Relaxed structures from a DFT study of rock-salt MgO; (001) film at +1% biaxial strain

They can include metastable forms, forms that only their symmetry keeps from distorting, and reference structures, such as a clean host or a free molecule. Many lattices were held, and may come from another functional. Learned potentials proposed many of the starting structures, and made any amorphous part.

A crystal, started in the rock salt structure (MgO), relaxed in PBEsol while clamped as a (001) film:
{"group": "I4/mmm", "cell": {"a": 3.007, "c": 4.186}, "sites": [["Mg", "2b", 0, 0, 0.5], ["O", "2a", 0, 0, 0]]}

A crystal, started in the rock salt structure (MgO), relaxed in r2SCAN+rVV10 while clamped as a (001) film:
{"group": "I4/mmm", "cell": {"a": 2.99, "c": 4.163}, "sites": [["Mg", "2b", 0, 0, 0.5], ["O", "2a", 0, 0, 0]]}

A crystal, started in the rock salt structure (MgO), relaxed in LDA while clamped as a (001) film:
{"group": "I4/mmm", "cell": {"a": 2.972, "c": 4.138}, "sites": [["Mg", "2b", 0, 0, 0.5], ["O", "2a", 0, 0, 0]]}
